Relaxed structures: P63/mmc BN(0001) on P-3m1 ZrS2(0001)

9 cells of BN(0001) on 4 of ZrS2(0001), with [1-210] along [11-20]; the film is strained by −2.0% and −2.0% in the plane and −1.3% along its normal. The learned potential PET-MAD placed the film on the substrate, for up to three pairs of terminations. DFT then relaxed up to 6 Å on each side of the interface, with the rest of the substrate held and the rest of the film rigid, and the same atoms of each slab alone.

The interface (54 B, 54 N, 32 S and 16 Zr atoms), relaxed in r2SCAN+rVV10:
156
Lattice="7.3558 0 0 -3.6779 6.3703 0 0 0 53.76" pbc="T T F"
S 1.838 1.054 6.954
S 5.516 1.054 6.954
S -0.001 4.239 6.954
S 3.677 4.239 6.954
Zr 1.835 3.173 8.393
Zr 5.513 3.173 8.393
Zr -0.004 6.358 8.393
Zr 3.674 6.358 8.393
S 0 2.119 9.826
S 3.678 2.119 9.826
S -1.839 5.305 9.826
S 1.839 5.305 9.826
S 1.839 1.062 12.748
S 5.517 1.062 12.748
S 0 4.247 12.748
S 3.678 4.247 12.748
Zr 0 0 14.189
Zr 3.678 0 14.189
Zr -1.839 3.185 14.189
Zr 1.839 3.185 14.189
S 0 2.123 15.63
S 3.678 2.123 15.63
S -1.839 5.309 15.63
S 1.839 5.309 15.63
S 1.839 1.062 18.605
S 5.517 1.062 18.605
S 0 4.247 18.605
S 3.678 4.247 18.605
Zr 0 0 20.046
Zr 3.678 0 20.046
Zr -1.839 3.185 20.046
Zr 1.839 3.185 20.046
S 0 2.123 21.486
S 3.678 2.123 21.486
S -1.839 5.309 21.486
S 1.839 5.309 21.486
S 1.849 1.069 24.405
S 5.527 1.068 24.405
S 0.011 4.252 24.405
S 3.687 4.252 24.405
Zr 0.01 0.005 25.843
Zr 3.688 0.005 25.843
Zr -1.829 3.192 25.843
Zr 1.849 3.191 25.849
S 0.008 2.129 27.279
S 3.69 2.129 27.28
S -1.829 5.315 27.284
S 1.849 5.316 27.28
N 0.679 1.099 30.522
N 3.131 1.099 30.526
N 5.583 1.099 30.487
B -0.547 1.808 30.506
B 1.905 1.807 30.51
B 4.357 1.807 30.506
N -0.547 3.224 30.522
N 1.905 3.223 30.477
N 4.357 3.223 30.518
B -1.773 3.931 30.549
B 0.679 3.931 30.51
B 3.131 3.931 30.506
N 0.679 5.347 30.526
N 3.132 5.346 30.518
B -2.999 6.054 30.549
B 1.905 6.054 30.506
N -1.773 5.346 30.592
B -0.547 6.054 30.554
B 0.678 1.098 33.771
B 3.13 1.097 33.771
B 5.582 1.098 33.771
N -0.548 1.806 33.769
N 1.904 1.805 33.768
N 4.356 1.805 33.769
B -0.548 3.221 33.771
B 1.904 3.221 33.769
B 4.356 3.221 33.771
N -1.774 3.929 33.774
N 0.678 3.929 33.768
N 3.13 3.929 33.768
B -1.774 5.344 33.774
B 0.678 5.345 33.772
B 3.13 5.345 33.771
N -3 6.052 33.774
N -0.548 6.052 33.774
N 1.904 6.053 33.769
N 0.68 1.095 37.018
N 3.132 1.095 37.018
N 5.584 1.095 37.018
B -0.546 1.803 37.018
B 1.906 1.803 37.018
B 4.358 1.803 37.018
N -0.546 3.218 37.018
N 1.906 3.218 37.018
N 4.358 3.218 37.018
B -1.772 3.926 37.018
B 0.68 3.926 37.018
B 3.132 3.926 37.018
N -1.772 5.342 37.018
N 0.68 5.342 37.018
N 3.132 5.342 37.018
B -2.998 6.049 37.018
B -0.546 6.049 37.018
B 1.906 6.049 37.018
B 0.68 1.095 40.212
B 3.132 1.095 40.212
B 5.584 1.095 40.212
N -0.546 1.803 40.212
N 1.906 1.803 40.212
N 4.358 1.803 40.212
B -0.546 3.218 40.212
B 1.906 3.218 40.212
B 4.358 3.218 40.212
N -1.772 3.926 40.212
N 0.68 3.926 40.212
N 3.132 3.926 40.212
B -1.772 5.342 40.212
B 0.68 5.342 40.212
B 3.132 5.342 40.212
N -2.998 6.049 40.212
N -0.546 6.049 40.212
N 1.906 6.049 40.212
N 0.682 1.085 43.502
N 3.134 1.085 43.502
N 5.586 1.085 43.502
B -0.544 1.793 43.502
B 1.908 1.793 43.502
B 4.36 1.793 43.502
N -0.544 3.208 43.502
N 1.908 3.208 43.502
N 4.36 3.208 43.502
B -1.77 3.916 43.502
B 0.682 3.916 43.502
B 3.134 3.916 43.502
N -1.77 5.331 43.502
N 0.682 5.331 43.502
N 3.134 5.331 43.502
B -2.996 6.039 43.502
B -0.544 6.039 43.502
B 1.908 6.039 43.502
B 0.682 1.111 46.791
B 3.134 1.111 46.791
B 5.585 1.111 46.791
N -0.544 1.819 46.788
N 1.907 1.819 46.788
N 4.36 1.819 46.788
B -0.544 3.235 46.791
B 1.907 3.235 46.791
B 4.359 3.235 46.791
N -1.77 3.943 46.788
N 0.682 3.943 46.788
N 3.134 3.943 46.788
B -1.77 5.358 46.791
B 0.682 5.358 46.791
B 3.134 5.358 46.791
N -2.996 6.066 46.788
N -0.544 6.066 46.788
N 1.907 6.066 46.788

The strained slab of P63/mmc BN(0001) alone (54 B and 54 N atoms), relaxed in r2SCAN+rVV10:
108
Lattice="7.3558 0 0 -3.6779 6.3703 0 0 0 30.24" pbc="T T F"
N 0.712 1.107 6.945
N 3.164 1.107 6.945
N 5.615 1.107 6.946
B -0.514 1.815 6.943
B 1.938 1.815 6.943
B 4.39 1.815 6.943
N -0.514 3.231 6.945
N 1.938 3.23 6.945
N 4.39 3.23 6.945
B -1.74 3.938 6.943
B 0.712 3.938 6.943
B 3.164 3.938 6.943
N -1.74 5.354 6.945
N 0.712 5.354 6.945
N 3.164 5.354 6.945
B -2.966 6.062 6.944
B -0.514 6.062 6.943
B 1.938 6.061 6.942
B 0.694 1.095 10.23
B 3.146 1.095 10.23
B 5.598 1.096 10.23
N -0.532 1.803 10.229
N 1.919 1.803 10.229
N 4.371 1.803 10.229
B -0.532 3.219 10.229
B 1.92 3.219 10.229
B 4.372 3.218 10.229
N -1.759 3.926 10.229
N 0.693 3.927 10.229
N 3.146 3.926 10.229
B -1.758 5.342 10.229
B 0.694 5.343 10.229
B 3.146 5.342 10.229
N -2.985 6.05 10.229
N -0.533 6.05 10.229
N 1.919 6.05 10.229
N 0.703 1.104 13.525
N 3.155 1.104 13.525
N 5.607 1.104 13.525
B -0.523 1.812 13.525
B 1.929 1.812 13.525
B 4.381 1.812 13.525
N -0.523 3.228 13.525
N 1.929 3.228 13.525
N 4.381 3.228 13.525
B -1.749 3.935 13.525
B 0.703 3.935 13.525
B 3.155 3.935 13.525
N -1.749 5.351 13.525
N 0.703 5.351 13.525
N 3.155 5.351 13.525
B -2.975 6.059 13.525
B -0.523 6.059 13.525
B 1.929 6.059 13.525
B 0.703 1.104 16.719
B 3.155 1.104 16.719
B 5.607 1.104 16.719
N -0.523 1.812 16.719
N 1.929 1.812 16.719
N 4.381 1.812 16.719
B -0.523 3.228 16.719
B 1.929 3.228 16.719
B 4.381 3.228 16.719
N -1.749 3.935 16.719
N 0.703 3.935 16.719
N 3.155 3.935 16.719
B -1.749 5.351 16.719
B 0.703 5.351 16.719
B 3.155 5.351 16.719
N -2.975 6.059 16.719
N -0.523 6.059 16.719
N 1.929 6.059 16.719
N 0.705 1.094 20.009
N 3.157 1.094 20.009
N 5.609 1.094 20.009
B -0.521 1.802 20.009
B 1.931 1.802 20.009
B 4.383 1.802 20.009
N -0.521 3.217 20.009
N 1.931 3.217 20.009
N 4.383 3.217 20.009
B -1.747 3.925 20.009
B 0.705 3.925 20.009
B 3.157 3.925 20.009
N -1.747 5.341 20.009
N 0.705 5.341 20.009
N 3.157 5.341 20.009
B -2.973 6.049 20.009
B -0.521 6.049 20.009
B 1.931 6.049 20.009
B 0.704 1.121 23.298
B 3.156 1.121 23.298
B 5.608 1.121 23.298
N -0.521 1.828 23.295
N 1.93 1.828 23.295
N 4.382 1.828 23.295
B -0.522 3.244 23.298
B 1.93 3.244 23.298
B 4.382 3.244 23.298
N -1.747 3.952 23.295
N 0.704 3.952 23.295
N 3.156 3.952 23.295
B -1.747 5.368 23.298
B 0.705 5.368 23.298
B 3.156 5.368 23.298
N -2.973 6.075 23.295
N -0.521 6.075 23.295
N 1.93 6.075 23.295
